Relaxed structures: P-4m2 Ga2AsP(112) [zincblende (110)] on Fd-3m La2Zr2O7(110)

2 cells of Ga2AsP(112) on 1 of La2Zr2O7(110), with [11-1] along [1-10]; the film is strained by −2.5% and −2.8% in the plane and +1.7% along its normal. The learned potential PET-MAD placed the film on the substrate, for up to three pairs of terminations. DFT then relaxed up to 6 Å on each side of the interface, with the rest of the substrate held and the rest of the film rigid, and the same atoms of each slab alone.

The interface (24 As, 48 Ga, 20 La, 70 O, 24 P and 20 Zr atoms), relaxed in r2SCAN+rVV10:
206
Lattice="7.6252 0 0 0 10.7837 0 0 0 57.6" pbc="T T F"
O 1.7 8.136 6.994
O 5.925 8.134 7
La 3.809 9.623 7.222
Zr 0 9.255 7.319
O 1.493 0.008 7.546
O 6.132 0.007 7.545
O 3.814 0.68 8.867
La 1.927 6.744 8.999
La 5.697 6.744 8.994
O 3.81 8.34 9.033
O 0 2.134 9.088
O 3.813 5.228 9.077
O 0 5.549 9.146
Zr 1.81 1.202 9.163
Zr 5.815 1.199 9.162
O 0.003 8.571 9.153
O 2.254 2.711 10.539
O 5.368 2.712 10.535
O 1.597 10.747 10.685
O 6.027 10.748 10.687
Zr 3.811 4.118 10.845
La 7.624 4.053 10.84
La 3.812 9.314 11.075
Zr 0 9.361 11.066
O 2.242 5.39 11.349
O 1.597 8.108 11.327
O 6.028 8.105 11.323
O 5.381 5.387 11.354
O 3.813 0 12.885
La 1.906 1.348 12.885
La 5.719 1.348 12.885
O 0 2.696 12.885
O 3.813 3.158 12.885
O 0 5.854 12.885
Zr 1.906 6.74 12.885
Zr 5.719 6.74 12.885
O 3.813 7.626 12.885
O 0 10.322 12.885
O 2.233 5.392 14.464
O 5.392 5.392 14.464
O 1.579 8.088 14.464
O 6.046 8.088 14.464
La 0 4.044 14.791
Zr 3.813 4.044 14.791
Zr 0 9.436 14.791
La 3.813 9.436 14.791
O 1.579 0 15.118
O 6.046 0 15.118
O 2.233 2.696 15.118
O 5.392 2.696 15.118
O 3.813 0.462 16.697
Zr 1.906 1.348 16.697
Zr 5.719 1.348 16.697
O 0 2.234 16.697
O 3.813 4.93 16.697
O 0 5.392 16.697
La 1.906 6.74 16.697
La 5.719 6.74 16.697
O 3.813 8.088 16.697
O 0 8.55 16.697
O 1.579 0 18.277
O 6.046 0 18.277
O 2.233 2.696 18.277
O 5.392 2.696 18.277
La 0 4.044 18.604
Zr 3.813 4.044 18.604
Zr 0 9.436 18.604
La 3.813 9.436 18.604
O 2.233 5.392 18.93
O 5.392 5.392 18.93
O 1.579 8.088 18.93
O 6.046 8.088 18.93
O 3.813 0 20.51
La 1.906 1.348 20.51
La 5.719 1.348 20.51
O 0 2.696 20.51
O 3.813 3.158 20.51
O 0 5.854 20.51
Zr 1.906 6.74 20.51
Zr 5.719 6.74 20.51
O 3.813 7.626 20.51
O 0 10.322 20.51
O 6.07 8.16 21.99
O 2.23 5.431 22.091
O 5.359 5.418 22.062
O 1.595 8.098 22.11
La 3.872 9.265 22.327
Zr 0.005 9.372 22.383
Zr 3.811 4.122 22.501
La 7.589 4.108 22.494
O 2.203 2.75 22.746
O 1.639 10.773 22.697
O 6.005 10.779 22.704
O 5.406 2.752 22.761
Zr 1.824 1.301 24.164
Zr 5.805 1.297 24.183
O 7.623 2.202 24.334
O 3.788 5.136 24.327
O 7.584 5.564 24.251
O 7.599 8.536 24.341
La 1.918 6.699 24.35
O 3.867 8.2 24.381
O 3.811 0.942 24.594
La 5.624 6.551 24.746
O 1.533 10.71 25.639
O 6.091 10.705 25.635
Zr 0.003 9.424 26.122
La 3.803 9.752 26.156
O 1.717 8.233 26.645
O 5.91 8.28 26.726
As 7.584 5.755 28.125
P 3.876 6.005 28.116
As 7.623 0.676 28.286
Ga 1.871 7.202 28.253
Ga 5.784 7.329 28.392
P 3.879 0.843 28.456
Ga 1.912 1.869 28.94
Ga 5.784 1.972 28.968
Ga 3.878 4.962 30.209
As 1.898 8.76 30.24
P 5.775 8.811 30.306
Ga 3.862 10.142 30.343
Ga 7.607 4.972 30.387
Ga 0.002 10.227 30.437
As 1.927 3.587 30.519
P 5.747 3.585 30.55
As 3.827 6.173 32.347
Ga 5.763 7.569 32.328
As 3.821 0.721 32.363
P 0.031 0.781 32.384
Ga 5.751 2.128 32.398
P 0.032 6.219 32.391
Ga 1.91 7.6 32.393
Ga 1.915 2.162 32.47
Ga 0.047 4.864 34.335
Ga 0.047 10.255 34.335
P 1.933 3.5 34.383
As 5.738 3.477 34.376
Ga 3.811 4.881 34.423
P 1.933 8.892 34.383
As 5.738 8.868 34.376
Ga 3.811 10.273 34.423
Ga 1.943 2.168 36.329
Ga 1.943 7.559 36.329
As 0.009 0.781 36.37
P 3.83 0.804 36.377
Ga 5.708 2.185 36.417
As 0.009 6.172 36.37
P 3.83 6.196 36.377
Ga 5.708 7.577 36.417
Ga 3.84 4.864 38.323
Ga 3.84 10.255 38.323
As 1.906 3.477 38.364
P 5.726 3.5 38.371
Ga 7.605 4.881 38.411
As 1.906 8.868 38.364
P 5.726 8.892 38.371
Ga 7.605 10.273 38.411
Ga 5.736 2.168 40.317
Ga 5.736 7.559 40.317
As 3.802 0.781 40.358
P 7.623 0.804 40.365
Ga 1.876 2.185 40.405
As 3.802 6.172 40.358
P 7.623 6.196 40.365
Ga 1.876 7.577 40.405
Ga 0.007 4.864 42.312
Ga 0.007 10.255 42.312
P 1.894 3.5 42.359
As 5.699 3.477 42.352
Ga 3.772 4.881 42.399
P 1.894 8.892 42.359
As 5.699 8.868 42.352
Ga 3.772 10.273 42.399
As 7.595 0.781 44.346
Ga 1.904 2.168 44.306
As 7.595 6.172 44.346
Ga 1.904 7.559 44.306
P 3.791 0.804 44.353
Ga 5.669 2.185 44.393
P 3.791 6.196 44.353
Ga 5.669 7.577 44.393
Ga 7.575 4.84 46.346
Ga 3.815 4.864 46.286
Ga 7.575 10.232 46.346
Ga 3.815 10.256 46.286
As 1.889 3.447 46.354
P 5.689 3.473 46.368
As 1.889 8.839 46.354
P 5.689 8.865 46.368
As 3.798 0.785 48.321
P 7.589 0.788 48.287
As 3.798 6.177 48.321
P 7.589 6.18 48.287
Ga 1.841 2.159 48.44
Ga 5.735 2.2 48.399
Ga 1.841 7.551 48.44
Ga 5.735 7.592 48.399
Ga 3.758 4.418 49.934
Ga 7.604 4.509 49.897
Ga 3.758 9.81 49.934
Ga 7.604 9.9 49.897
P 1.836 3.309 50.513
P 1.836 8.701 50.513
As 5.717 3.268 50.633
As 5.717 8.66 50.633

The strained slab of P-4m2 Ga2AsP(112) [zincblende (110)] alone (24 As, 48 Ga and 24 P atoms), relaxed in r2SCAN+rVV10:
96
Lattice="7.6252 0 0 0 10.7837 0 0 0 35.84" pbc="T T F"
As 7.614 0.576 6.638
As 7.614 5.968 6.638
P 3.881 0.63 6.758
P 3.881 6.022 6.758
Ga 1.95 1.724 7.346
Ga 1.95 7.116 7.345
Ga 5.736 1.831 7.389
Ga 5.736 7.223 7.388
Ga 3.88 4.867 8.826
Ga 3.88 10.259 8.827
Ga 7.615 4.921 8.882
Ga 7.615 10.312 8.882
As 1.92 3.489 8.956
P 5.762 3.501 8.992
As 1.92 8.88 8.956
P 5.762 8.893 8.992
P 0.035 0.783 10.916
As 3.829 0.761 10.913
Ga 5.774 2.151 10.932
P 0.035 6.175 10.916
As 3.829 6.153 10.913
Ga 5.774 7.543 10.932
Ga 1.903 2.182 11.001
Ga 1.903 7.574 11.001
P 1.937 3.505 12.938
As 5.741 3.482 12.931
Ga 0.05 4.869 12.891
P 1.937 8.897 12.938
As 5.741 8.874 12.931
Ga 0.05 10.261 12.891
Ga 3.815 4.887 12.978
Ga 3.815 10.279 12.978
As 0.013 0.786 14.926
P 3.833 0.809 14.932
Ga 1.947 2.173 14.885
As 0.013 6.178 14.926
P 3.833 6.201 14.932
Ga 1.947 7.565 14.885
Ga 5.712 2.191 14.972
Ga 5.712 7.583 14.972
As 1.909 3.482 16.919
P 5.73 3.505 16.926
Ga 3.843 4.869 16.879
As 1.909 8.874 16.919
P 5.73 8.897 16.926
Ga 3.843 10.261 16.879
Ga 7.608 4.887 16.966
Ga 7.608 10.279 16.966
P 0.001 0.809 18.92
As 3.806 0.786 18.914
Ga 5.74 2.173 18.873
P 0.001 6.201 18.92
As 3.806 6.178 18.914
Ga 5.74 7.565 18.873
Ga 1.879 2.191 18.96
Ga 1.879 7.583 18.96
P 1.898 3.505 20.914
As 5.702 3.482 20.908
Ga 0.011 4.869 20.867
P 1.898 8.897 20.914
As 5.702 8.874 20.908
Ga 0.011 10.261 20.867
Ga 3.776 4.887 20.954
Ga 3.776 10.279 20.954
P 3.794 0.809 22.908
As 7.599 0.786 22.902
Ga 1.908 2.173 22.861
Ga 5.673 2.191 22.948
P 3.794 6.201 22.908
As 7.599 6.178 22.902
Ga 1.908 7.565 22.861
Ga 5.673 7.583 22.948
Ga 3.819 4.869 24.842
Ga 3.819 10.261 24.842
As 1.892 3.452 24.91
P 5.693 3.478 24.924
Ga 7.579 4.846 24.901
As 1.892 8.844 24.91
P 5.693 8.87 24.924
Ga 7.579 10.238 24.901
P 7.593 0.794 26.842
P 7.593 6.186 26.842
As 3.802 0.791 26.876
As 3.802 6.183 26.876
Ga 1.845 2.164 26.995
Ga 5.738 2.206 26.954
Ga 1.845 7.556 26.995
Ga 5.738 7.598 26.954
Ga 3.762 4.424 28.49
Ga 7.608 4.514 28.452
Ga 3.762 9.816 28.49
Ga 7.608 9.906 28.452
P 1.84 3.315 29.068
P 1.84 8.707 29.068
As 5.721 3.273 29.189
As 5.721 8.665 29.189
